Relaxed surfaces of Pd2Mn3SnRh4In2 (Pmmn)

Miller indices refer to the conventional cell with roughly a = 6.3 Å, b = 4.5 Å, c = 13.4 Å. A slab's termination, or an adsorbate's site, needn't be the most stable one. Unless it was free, the lattice is the bulk crystal's, which may come from another functional.

A (001) slab (4 In, 6 Mn, 4 Pd, 8 Rh and 2 Sn atoms, net moment 27.8 μB), relaxed in r2SCAN:
24
Lattice="4.4493 0 0 0 6.2999 0 0 0 25.4662" pbc="T T F"
Sn 3.337 4.725 7.065
Mn 3.337 1.575 7.245
Pd 1.112 3.23 7.319
Pd 1.112 6.219 7.319
Rh 3.337 3.168 9.361
Rh 3.337 6.281 9.361
In 1.112 1.575 9.469
Mn 1.112 4.725 9.511
Mn 3.337 1.575 11.617
Rh 1.112 3.153 11.65
In 3.337 4.725 11.612
Rh 1.112 6.297 11.65
Rh 3.337 0.003 13.816
Rh 3.337 3.147 13.816
Mn 1.112 4.725 13.849
In 1.112 1.575 13.854
Mn 3.337 1.575 15.956
In 3.337 4.725 15.998
Rh 1.112 0.019 16.105
Rh 1.112 3.131 16.105
Pd 3.337 0.08 18.147
Pd 3.337 3.069 18.147
Mn 1.112 4.725 18.221
Sn 1.112 1.575 18.401
